Relaxed structures from a DFT study of one Ni atom on free-standing monolayer h-BN with a 21.8° tilt boundary of pentagons and heptagons, with B-B bonds

They can include metastable forms and reference structures, such as a clean host or a free molecule. Learned potentials proposed many of the starting structures, and made any amorphous part.

A slab (48 B, 48 N and 1 Ni atoms, net moment 2 μB), relaxed in r2SCAN+rVV10:
97
Lattice="13.252 0 0 0 19.331 0 0 0 14" pbc="T T F"
N 3.395 9.665 5.05
N 10.02 9.665 5.05
B 4.257 8.557 5.17
B 10.883 8.558 5.169
N 5.629 8.951 5.222
N 12.256 8.95 5.213
N 5.629 10.38 5.221
N 12.256 10.381 5.21
B 4.257 10.773 5.169
B 10.883 10.773 5.164
B 1.997 9.665 5.283
B 8.624 9.665 5.293
N 3.765 7.263 5.373
N 10.391 7.265 5.38
B 0.022 7.974 5.416
B 6.647 7.977 5.431
N 1.431 8.297 5.423
N 8.056 8.3 5.44
N 1.431 11.034 5.42
N 8.056 11.031 5.436
B 0.022 11.357 5.411
B 6.647 11.354 5.427
N 3.765 12.067 5.37
N 10.391 12.066 5.372
B 2.339 7.131 5.503
B 8.965 7.138 5.523
B 2.339 12.2 5.499
B 8.965 12.194 5.516
B 4.74 6.247 5.627
B 11.367 6.249 5.629
N 6.152 6.597 5.606
N 12.78 6.593 5.59
N 6.152 12.734 5.601
N 12.78 12.739 5.583
B 4.74 13.084 5.623
B 11.367 13.083 5.621
N 1.871 13.545 5.747
B 0.459 5.509 5.806
B 7.083 5.519 5.84
N 1.871 5.787 5.753
N 8.495 5.798 5.789
N 8.495 13.533 5.782
B 0.459 13.823 5.799
B 7.083 13.812 5.834
N 4.258 4.924 5.922
N 10.886 4.929 5.941
N 4.258 14.408 5.916
N 10.886 14.402 5.932
B 2.824 4.715 5.987
B 9.45 4.73 6.02
B 2.824 14.616 5.981
B 9.45 14.602 6.011
N 6.613 4.174 6.119
N 13.244 4.161 6.079
N 6.613 15.157 6.113
N 13.244 15.171 6.071
B 5.206 3.858 6.167
B 11.837 3.863 6.176
B 5.206 15.473 6.162
B 11.837 15.469 6.168
N 2.347 3.405 6.347
N 2.347 15.926 6.341
B 0.927 3.111 6.393
B 7.548 3.125 6.421
N 8.971 3.423 6.377
N 8.971 15.909 6.37
B 0.927 16.221 6.387
B 7.548 16.206 6.416
N 4.741 2.52 6.471
N 11.374 2.533 6.511
N 4.741 16.811 6.468
N 11.374 16.799 6.505
B 5.652 1.391 6.697
N 7.064 1.779 6.738
B 3.317 2.386 6.676
B 9.946 2.406 6.687
B 3.317 16.944 6.671
B 9.946 16.925 6.681
N 7.064 17.552 6.734
B 5.652 17.939 6.694
B 12.288 1.403 6.754
N 0.448 1.786 6.802
N 0.447 17.545 6.797
B 12.288 17.928 6.75
N 5.095 0 6.865
N 11.733 0 6.898
B 10.29 0 7.114
B 8.06 0.829 7.094
B 8.06 18.502 7.091
B 3.659 0 7.176
N 9.46 1.178 7.164
N 9.46 18.152 7.16
N 2.849 1.188 7.261
N 2.849 18.142 7.257
B 1.431 0.997 7.508
B 1.431 18.333 7.505
Ni 0.811 19.328 8.95

A slab (48 B, 48 N and 1 Ni atoms, net moment 2 μB), relaxed in r2SCAN+rVV10:
97
Lattice="13.252 0 0 0 19.331 0 0 0 14" pbc="T T F"
N 3.392 9.662 5.236
N 10.009 9.662 5.227
B 10.872 8.555 5.336
B 10.872 10.769 5.343
B 4.253 8.555 5.365
N 5.624 8.948 5.428
N 12.246 8.947 5.37
N 5.624 10.376 5.433
N 12.246 10.377 5.375
B 4.253 10.769 5.371
B 1.992 9.662 5.461
B 8.616 9.662 5.493
N 3.761 7.261 5.567
N 10.38 7.263 5.554
B 0.013 7.974 5.579
B 6.64 7.975 5.642
N 1.423 8.295 5.593
N 8.05 8.298 5.645
N 1.423 11.028 5.6
B 0.013 11.349 5.587
N 3.761 12.062 5.58
N 10.381 12.059 5.567
B 2.333 7.131 5.684
B 8.957 7.135 5.719
N 8.05 11.025 5.652
B 6.64 11.348 5.65
B 2.333 12.192 5.695
B 8.957 12.188 5.73
B 4.734 6.248 5.841
B 11.358 6.249 5.798
N 6.146 6.596 5.825
N 12.771 6.593 5.752
N 6.146 12.726 5.837
N 12.771 12.729 5.766
B 11.358 13.073 5.813
N 1.864 5.788 5.931
B 4.734 13.074 5.855
N 1.864 13.534 5.945
B 0.451 5.513 5.97
N 8.488 5.797 5.997
N 8.488 13.525 6.011
B 0.451 13.809 5.985
N 4.253 4.927 6.144
N 10.876 4.93 6.112
B 7.075 5.519 6.065
B 7.075 13.803 6.079
N 10.876 14.392 6.129
N 13.233 4.166 6.227
B 2.818 4.719 6.181
B 9.441 4.728 6.217
N 4.253 14.395 6.159
B 2.818 14.603 6.195
B 9.441 14.593 6.233
N 13.233 15.156 6.242
B 11.829 3.866 6.329
B 11.829 15.456 6.344
B 5.198 3.862 6.409
N 6.606 4.176 6.359
N 6.606 15.146 6.373
B 5.198 15.46 6.422
B 0.921 3.114 6.514
N 2.34 3.407 6.518
N 2.34 15.915 6.532
B 0.921 16.208 6.527
N 8.964 3.422 6.591
N 8.965 15.9 6.606
N 4.733 2.525 6.722
N 11.361 2.534 6.663
B 7.542 3.127 6.657
B 7.542 16.196 6.67
N 4.733 16.798 6.733
N 11.361 16.789 6.675
N 0.437 1.774 6.818
N 0.437 17.549 6.826
B 5.645 1.392 6.945
B 12.285 1.42 6.855
B 3.3 2.388 6.88
B 9.941 2.406 6.888
B 3.3 16.935 6.891
B 9.941 16.917 6.9
B 12.285 17.903 6.861
N 7.062 1.778 6.981
N 7.062 17.546 6.989
B 5.645 17.931 6.951
N 5.091 19.328 7.105
N 11.76 19.328 7.13
B 8.062 0.828 7.33
B 8.062 18.497 7.335
B 1.393 0.869 7.415
N 2.815 1.175 7.407
N 9.469 1.177 7.388
N 9.469 18.148 7.395
N 2.815 18.151 7.413
B 1.393 18.457 7.42
B 3.643 19.328 7.356
B 10.293 19.328 7.361
Ni 0.088 0 8.773

A slab (48 B, 48 N and 1 Ni atoms), relaxed in r2SCAN+rVV10:
97
Lattice="13.252 0 0 0 19.331 0 0 0 14" pbc="T T F"
N 3.396 9.665 5.05
N 10.021 9.665 5.05
B 4.257 8.557 5.17
B 10.884 8.558 5.167
N 5.63 8.951 5.221
N 12.256 8.95 5.212
N 5.63 10.38 5.22
N 12.256 10.381 5.212
B 4.257 10.774 5.169
B 10.884 10.773 5.167
B 1.998 9.665 5.283
B 8.624 9.665 5.293
N 3.766 7.264 5.373
N 10.392 7.265 5.377
B 0.022 7.974 5.415
B 6.647 7.977 5.429
N 1.431 8.297 5.423
N 8.057 8.3 5.438
N 1.431 11.034 5.421
N 8.057 11.031 5.437
B 0.022 11.357 5.414
B 6.647 11.354 5.428
N 3.766 12.068 5.37
N 10.392 12.066 5.377
B 2.339 7.131 5.503
B 8.965 7.137 5.52
B 2.339 12.2 5.5
B 8.965 12.194 5.519
B 4.74 6.247 5.626
B 11.367 6.248 5.627
N 6.152 6.597 5.604
N 12.781 6.592 5.588
N 6.152 12.735 5.602
N 12.781 12.739 5.587
B 4.74 13.085 5.623
B 11.367 13.083 5.626
N 1.871 13.545 5.749
B 0.459 5.508 5.805
B 7.083 5.519 5.839
N 1.871 5.787 5.753
N 8.496 5.798 5.787
N 8.496 13.533 5.785
B 0.459 13.823 5.802
B 7.083 13.813 5.836
N 4.259 4.923 5.921
N 10.887 4.929 5.938
N 4.259 14.408 5.917
N 10.887 14.402 5.937
B 2.824 4.715 5.987
B 9.45 4.729 6.018
B 2.824 14.617 5.983
B 9.45 14.602 6.016
N 6.613 4.174 6.118
N 13.244 4.161 6.077
N 6.613 15.157 6.115
N 13.244 15.171 6.075
B 5.206 3.858 6.166
B 11.838 3.862 6.175
B 5.206 15.473 6.163
B 11.838 15.469 6.173
N 2.348 3.405 6.347
N 2.348 15.926 6.343
B 0.927 3.11 6.393
B 7.549 3.125 6.421
N 8.971 3.423 6.376
N 8.971 15.908 6.375
B 0.927 16.221 6.39
B 7.549 16.206 6.419
N 4.741 2.52 6.472
N 11.375 2.533 6.511
N 4.741 16.811 6.469
N 11.375 16.798 6.51
B 5.652 1.391 6.698
N 7.064 1.779 6.739
B 3.317 2.386 6.677
B 9.946 2.406 6.687
B 3.317 16.945 6.674
B 9.946 16.925 6.686
N 7.064 17.552 6.738
B 5.652 17.94 6.697
B 12.289 1.403 6.755
N 0.448 1.786 6.802
N 0.448 17.545 6.8
B 12.289 17.928 6.754
N 5.095 0 6.867
N 11.733 0 6.901
B 10.29 0 7.118
B 8.06 0.829 7.095
B 8.06 18.502 7.095
B 3.659 0 7.179
N 9.46 1.178 7.166
N 9.46 18.152 7.166
N 2.849 1.189 7.263
N 2.849 18.142 7.261
B 1.431 0.998 7.511
B 1.431 18.333 7.51
Ni 0.805 -0.001 8.95

A slab (48 B, 48 N and 1 Ni atoms, net moment 2 μB), relaxed in r2SCAN+rVV10:
97
Lattice="13.252 0 0 0 19.331 0 0 0 14" pbc="T T F"
N 3.404 9.667 5.909
N 10.03 9.667 5.9
B 4.267 8.56 6.038
B 10.893 8.56 6.033
B 4.267 10.773 6.047
B 10.893 10.772 6.04
N 5.641 8.952 6.087
N 12.266 8.952 6.084
N 5.641 10.381 6.092
N 12.266 10.381 6.088
Ni 11.842 19.324 6.055
B 2.011 9.666 6.178
B 8.637 9.666 6.174
N 3.776 7.272 6.275
N 10.401 7.274 6.276
B 0.031 7.986 6.327
B 6.658 7.985 6.325
N 1.442 8.306 6.335
N 8.068 8.306 6.334
N 1.442 11.025 6.344
N 8.068 11.025 6.342
B 0.032 11.346 6.337
B 6.658 11.346 6.336
N 3.776 12.059 6.292
N 10.401 12.058 6.291
B 2.351 7.147 6.433
B 8.976 7.148 6.433
B 2.351 12.184 6.449
B 8.976 12.183 6.448
N 6.163 6.61 6.528
N 12.789 6.613 6.534
N 6.164 12.72 6.545
B 4.751 6.265 6.562
B 11.376 6.27 6.571
N 12.789 12.718 6.551
B 4.751 13.065 6.581
B 11.376 13.061 6.589
N 1.882 5.816 6.731
N 8.506 5.817 6.732
B 0.469 5.541 6.794
B 7.094 5.539 6.787
N 1.882 13.513 6.751
N 8.506 13.513 6.751
B 0.469 13.789 6.813
B 7.094 13.791 6.807
N 4.271 4.952 6.898
N 10.893 4.961 6.916
N 4.271 14.377 6.92
N 10.893 14.368 6.937
B 2.836 4.753 6.979
B 9.459 4.755 6.988
B 2.836 14.577 7
B 9.459 14.575 7.008
B 5.22 3.888 7.148
N 0.001 4.206 7.101
N 6.626 4.199 7.087
N 0.001 15.124 7.12
N 6.626 15.13 7.107
B 11.844 3.901 7.169
B 5.221 15.441 7.168
B 11.844 15.428 7.188
B 7.558 3.148 7.388
B 0.94 3.156 7.403
N 8.978 3.45 7.355
N 2.36 3.45 7.35
N 2.361 15.88 7.368
N 8.978 15.88 7.374
B 0.94 16.175 7.419
B 7.558 16.183 7.405
N 4.757 2.551 7.455
N 11.375 2.571 7.479
N 4.757 16.779 7.469
N 11.375 16.759 7.496
B 5.665 1.408 7.643
B 12.306 1.428 7.604
B 3.331 2.422 7.631
B 3.331 16.91 7.644
B 12.306 17.904 7.612
N 0.464 1.812 7.711
N 7.073 1.795 7.682
B 9.952 2.43 7.652
B 9.952 16.901 7.668
N 0.465 17.52 7.722
N 7.073 17.537 7.694
B 5.665 17.923 7.652
N 5.119 0.001 7.779
N 11.743 0.001 7.887
B 3.679 0.001 8.012
B 10.273 0.002 8.041
B 1.449 0.835 8.02
B 8.063 0.833 8.019
B 1.45 18.498 8.026
B 8.063 18.5 8.025
N 2.85 1.178 8.07
N 9.46 1.185 8.092
N 9.46 18.149 8.1
N 2.85 18.156 8.078

A slab (48 B, 48 N and 1 Ni atoms, net moment 2 μB), relaxed in r2SCAN+rVV10:
97
Lattice="13.252 0 0 0 19.331 0 0 0 14" pbc="T T F"
N 3.405 9.673 5.923
N 10.031 9.673 5.919
B 4.268 8.566 6.057
B 10.894 8.566 6.053
N 5.64 8.958 6.105
N 12.267 8.958 6.103
N 5.64 10.387 6.105
N 12.267 10.387 6.105
B 4.268 10.78 6.057
B 10.894 10.779 6.055
Ni 2.404 0.005 6.166
B 2.011 9.673 6.192
B 8.637 9.673 6.188
N 3.776 7.279 6.299
N 10.402 7.279 6.294
B 0.032 7.992 6.345
B 6.658 7.992 6.343
N 8.068 8.313 6.349
B 0.032 11.353 6.346
B 6.658 11.353 6.344
N 3.776 12.067 6.298
N 10.402 12.066 6.297
B 8.977 7.154 6.449
N 1.442 8.313 6.354
N 1.442 11.032 6.354
N 8.068 11.032 6.351
B 2.35 7.155 6.455
B 2.35 12.191 6.454
B 8.977 12.191 6.451
B 4.751 6.273 6.586
B 11.377 6.273 6.584
N 6.163 6.618 6.551
N 12.789 6.619 6.551
N 6.163 12.727 6.551
N 12.789 12.727 6.553
B 4.751 13.072 6.586
B 11.376 13.072 6.587
N 8.507 5.824 6.748
N 8.507 13.522 6.75
B 0.468 5.548 6.812
B 7.096 5.549 6.809
N 1.881 5.824 6.754
N 1.881 13.521 6.754
B 0.468 13.797 6.813
B 7.096 13.797 6.809
N 4.27 4.96 6.924
N 10.895 4.962 6.924
N 4.27 14.385 6.924
N 10.895 14.384 6.925
B 2.834 4.761 6.997
B 9.46 4.76 6.996
B 2.834 14.584 6.997
B 9.46 14.586 6.997
N 6.628 4.211 7.114
N 13.25 4.213 7.119
N 6.628 15.135 7.114
N 13.25 15.133 7.12
B 5.225 3.902 7.175
B 11.844 3.899 7.176
B 5.224 15.443 7.175
B 11.844 15.446 7.177
B 0.927 3.157 7.41
B 7.563 3.158 7.404
N 2.354 3.454 7.356
N 8.981 3.454 7.359
N 2.354 15.891 7.357
N 8.981 15.891 7.359
B 0.927 16.188 7.412
B 7.563 16.188 7.404
N 4.763 2.562 7.481
N 11.377 2.563 7.48
N 4.763 16.784 7.48
N 11.377 16.783 7.481
B 3.336 2.438 7.612
B 9.953 2.429 7.644
B 3.336 16.908 7.611
B 9.953 16.916 7.644
B 5.679 1.421 7.669
B 12.285 1.422 7.672
N 0.434 1.818 7.718
N 7.082 1.806 7.703
N 0.434 17.528 7.72
N 7.082 17.54 7.702
B 5.679 17.925 7.668
B 12.285 17.924 7.674
N 5.145 0.008 7.813
N 11.743 0.007 7.803
B 3.71 0.008 8.002
B 10.304 0.007 8.025
B 1.421 0.824 7.972
B 8.076 0.838 8.02
N 2.849 1.171 8.003
N 2.85 18.175 8.002
B 1.421 18.522 7.973
B 8.075 18.508 8.02
N 9.471 1.184 8.081
N 9.471 18.162 8.08

A slab (48 B, 48 N and 1 Ni atoms, net moment 2 μB), relaxed in r2SCAN+rVV10:
97
Lattice="13.252 0 0 0 19.331 0 0 0 14" pbc="T T F"
N 3.399 9.666 5.917
N 10.025 9.666 5.921
B 4.261 8.558 6.038
B 10.887 8.558 6.037
B 4.261 10.774 6.039
B 10.887 10.773 6.04
N 5.633 8.951 6.09
N 12.26 8.95 6.082
N 5.633 10.38 6.091
N 12.26 10.381 6.084
N 3.769 7.265 6.243
N 10.396 7.265 6.245
B 2.001 9.666 6.154
B 8.628 9.665 6.165
N 3.769 12.067 6.246
B 0.026 7.974 6.285
B 6.651 7.979 6.301
N 1.435 8.297 6.293
N 8.061 8.301 6.309
N 1.435 11.034 6.294
N 8.061 11.03 6.312
B 0.026 11.357 6.287
B 6.651 11.352 6.304
N 10.396 12.065 6.252
Ni 0.512 0.002 6.399
B 2.342 7.132 6.373
B 8.969 7.138 6.39
B 2.342 12.199 6.375
B 8.969 12.192 6.396
B 4.744 6.25 6.503
B 11.371 6.248 6.493
N 6.156 6.6 6.48
N 12.784 6.591 6.455
N 6.156 12.731 6.484
N 12.784 12.739 6.46
B 4.744 13.081 6.506
B 11.371 13.083 6.5
N 1.873 5.787 6.621
N 1.873 13.544 6.623
B 0.462 5.508 6.67
B 7.087 5.523 6.716
N 8.5 5.8 6.657
N 8.5 13.531 6.665
B 0.462 13.823 6.674
B 7.087 13.808 6.722
N 4.263 4.928 6.802
N 10.89 4.927 6.799
N 4.263 14.403 6.805
N 10.89 14.403 6.807
N 13.246 4.156 6.934
B 2.828 4.717 6.855
B 9.453 4.73 6.886
B 2.828 14.614 6.857
B 9.453 14.6 6.895
N 13.246 15.175 6.938
B 11.837 3.857 7.026
N 6.619 4.181 7
N 6.619 15.15 7.006
B 11.837 15.473 7.032
B 5.213 3.865 7.053
B 5.213 15.466 7.057
B 0.936 3.107 7.222
N 2.351 3.403 7.197
N 2.35 15.929 7.198
B 0.936 16.225 7.224
B 7.552 3.13 7.302
N 8.973 3.425 7.252
N 8.973 15.905 7.26
B 7.552 16.2 7.309
N 4.751 2.53 7.361
N 11.368 2.527 7.354
N 4.751 16.801 7.364
N 11.368 16.804 7.36
B 3.326 2.39 7.546
B 3.326 16.942 7.547
B 5.661 1.397 7.577
B 12.269 1.386 7.572
N 0.451 1.749 7.566
N 7.07 1.785 7.618
B 9.942 2.405 7.563
B 9.942 16.925 7.57
N 7.069 17.546 7.623
N 0.45 17.583 7.566
B 5.661 17.934 7.579
B 12.269 17.945 7.575
N 5.118 0 7.735
N 11.709 0 7.822
B 3.682 0.001 8.015
B 10.272 0 8.036
B 8.056 0.832 7.985
B 8.056 18.5 7.988
B 1.448 0.818 8.083
N 2.859 1.182 8.083
N 9.454 1.184 8.063
N 9.454 18.148 8.067
N 2.859 18.15 8.082
B 1.448 18.514 8.083

A slab (48 B and 48 N atoms), relaxed in r2SCAN+rVV10:
96
Lattice="13.252 0 0 0 19.331 0 0 0 14" pbc="T T F"
N 3.394 9.673 5.921
N 10.02 9.673 5.923
B 4.257 8.564 6.028
B 10.883 8.563 6.029
N 5.63 8.955 6.086
N 12.256 8.955 6.086
N 5.63 10.384 6.116
N 12.256 10.384 6.117
B 4.257 10.776 6.076
B 10.883 10.776 6.078
N 3.765 7.271 6.237
N 10.391 7.271 6.237
B 2 9.669 6.184
B 8.626 9.669 6.185
B 0.021 7.984 6.303
B 6.647 7.984 6.303
N 1.431 8.305 6.316
N 8.057 8.305 6.317
N 3.765 12.06 6.333
N 10.391 12.06 6.336
B 2.34 7.144 6.392
B 8.966 7.144 6.392
N 1.431 11.027 6.366
N 8.057 11.026 6.368
B 0.021 11.348 6.364
B 6.647 11.348 6.364
B 4.74 6.26 6.511
B 11.366 6.259 6.509
N 6.153 6.606 6.482
N 12.779 6.606 6.481
B 2.34 12.185 6.48
B 8.966 12.185 6.483
N 6.153 12.72 6.583
N 12.779 12.72 6.583
B 4.74 13.066 6.62
B 11.367 13.066 6.622
B 0.458 5.532 6.726
B 7.084 5.531 6.725
N 1.87 5.808 6.668
N 8.496 5.808 6.666
N 4.259 4.944 6.834
N 10.885 4.943 6.831
N 1.87 13.516 6.78
N 8.496 13.516 6.782
B 0.458 13.792 6.839
B 7.084 13.792 6.839
B 2.823 4.742 6.907
B 9.449 4.742 6.904
N 6.615 4.191 7.019
N 13.241 4.191 7.02
N 4.259 14.379 6.954
N 10.885 14.378 6.957
B 2.824 14.581 7.025
B 9.45 14.581 7.027
B 5.21 3.881 7.084
B 11.836 3.881 7.083
N 6.616 15.132 7.136
N 13.242 15.132 7.136
B 5.21 15.443 7.195
B 11.836 15.443 7.197
B 0.923 3.139 7.316
B 7.549 3.139 7.314
N 2.344 3.437 7.267
N 8.97 3.436 7.263
N 4.746 2.546 7.399
N 11.372 2.546 7.397
N 2.345 15.889 7.378
N 8.97 15.888 7.381
B 0.923 16.187 7.418
B 7.549 16.187 7.419
N 4.746 16.782 7.488
N 11.372 16.782 7.49
B 5.655 1.407 7.603
B 12.282 1.407 7.603
N 0.439 1.792 7.63
N 7.065 1.792 7.629
B 3.318 2.418 7.566
B 9.945 2.417 7.564
B 3.319 16.915 7.654
B 9.945 16.915 7.657
N 0.439 17.542 7.699
N 7.066 17.542 7.7
B 5.656 17.927 7.656
B 12.282 17.927 7.656
N 5.106 0.004 7.764
N 11.732 0.004 7.765
B 3.666 0.007 7.993
B 10.292 0.007 7.994
B 1.435 0.836 7.972
B 8.062 0.836 7.971
N 2.834 1.183 8.025
N 9.46 1.183 8.024
B 1.436 18.508 8.007
B 8.062 18.508 8.008
N 2.834 18.163 8.077
N 9.461 18.163 8.079
